Relaxed crystal structures

Rb2CdGeSe4 (I-42m), relaxed in r2SCAN+rVV10:
{"group": "I-42m", "cell": {"a": 8.205, "c": 6.864}, "sites": [["Rb", "4c", 0, 0.5, 0], ["Cd", "2a", 0, 0, 0], ["Ge", "2b", 0, 0, 0.5], ["Se", "8i", 0.1604, 0.1604, 0.2824]]}

Rb2AgVSe4 (I-42m), relaxed in r2SCAN+rVV10:
{"group": "I-42m", "cell": {"a": 8.259, "c": 6.501}, "sites": [["Rb", "4c", 0, 0.5, 0], ["Ag", "2a", 0, 0, 0], ["V", "2b", 0, 0, 0.5], ["Se", "8i", 0.1608, 0.1608, 0.2945]]}

Ac2HfSe4S (Pbam), relaxed in r2SCAN+rVV10:
{"group": "Pbam", "cell": {"a": 8.526, "b": 11.915, "c": 4.154}, "sites": [["Ac", "4h", 0.0729, 0.3339, 0.5], ["Hf", "2a", 0, 0, 0], ["S", "2c", 0, 0.5, 0], ["Se", "4h", 0.181, 0.0698, 0.5], ["Se", "4g", 0.3572, 0.301, 0]]}

Lu2HfSe4S (C2/m), relaxed in r2SCAN+rVV10:
{"group": "C2/m", "cell": {"a": 13.114, "b": 3.82, "c": 9.604, "beta": 121.32}, "sites": [["Lu", "4i", 0.5886, 0, 0.3979], ["Hf", "2a", 0, 0, 0], ["S", "2c", 0, 0, 0.5], ["Se", "4i", 0.3995, 0, 0.0837], ["Se", "4i", 0.193, 0, 0.3019]]}

Ca2ScInSe4 (Cmmm), relaxed in r2SCAN+rVV10:
{"group": "Cmmm", "cell": {"a": 11.807, "b": 8.563, "c": 4.047}, "sites": [["Sc", "2a", 0, 0, 0], ["In", "2b", 0.5, 0, 0], ["Ca", "4f", 0.25, 0.25, 0.5], ["Se", "4g", 0.2329, 0, 0], ["Se", "4j", 0, 0.2172, 0.5]]}

K2CaZrSe4 (C2/m), relaxed in r2SCAN+rVV10:
{"group": "C2/m", "cell": {"a": 15.187, "b": 4.076, "c": 7.205, "beta": 100.05}, "sites": [["K", "4i", 0.2446, 0, 0.7434], ["Ca", "2d", 0, 0.5, 0.5], ["Zr", "2a", 0, 0, 0], ["Se", "4i", 0.6009, 0, 0.8873], ["Se", "4i", 0.1034, 0, 0.343]]}

Sc2ZrSe4S (C2/m), relaxed in r2SCAN+rVV10:
{"group": "C2/m", "cell": {"a": 12.698, "b": 3.743, "c": 9.343, "beta": 119.92}, "sites": [["Sc", "4i", 0.5891, 0, 0.399], ["Zr", "2a", 0, 0, 0], ["S", "2c", 0, 0, 0.5], ["Se", "4i", 0.3987, 0, 0.0966], ["Se", "4i", 0.1951, 0, 0.3062]]}

Ca2YInSe4 (Cmmm), relaxed in r2SCAN+rVV10:
{"group": "Cmmm", "cell": {"a": 12.022, "b": 8.655, "c": 4.155}, "sites": [["Y", "2a", 0, 0, 0], ["In", "2b", 0.5, 0, 0], ["Ca", "4f", 0.25, 0.25, 0.5], ["Se", "4g", 0.2385, 0, 0], ["Se", "4j", 0, 0.2268, 0.5]]}

K2CaZrSe4 (P2/c), relaxed in r2SCAN+rVV10:
{"group": "P2/c", "cell": {"a": 7.925, "b": 8.295, "c": 7.063, "beta": 107.93}, "sites": [["K", "2f", 0.5, 0.8769, 0.25], ["K", "2f", 0.5, 0.3766, 0.25], ["Ca", "2e", 0, 0.6252, 0.25], ["Zr", "2e", 0, 0.1328, 0.25], ["Se", "4g", 0.1979, 0.1105, 0.9954], ["Se", "4g", 0.2094, 0.643, 0.9727]]}

K2CaZrSe4 (C2/c), relaxed in r2SCAN+rVV10:
{"group": "C2/c", "cell": {"a": 15.795, "b": 8.301, "c": 7.059, "beta": 108.03}, "sites": [["K", "8f", 0.2521, 0.8767, 0.2688], ["Ca", "4e", 0, 0.6251, 0.25], ["Zr", "4e", 0, 0.1337, 0.25], ["Se", "8f", 0.0993, 0.1091, 0.9965], ["Se", "8f", 0.1058, 0.6441, 0.9726]]}
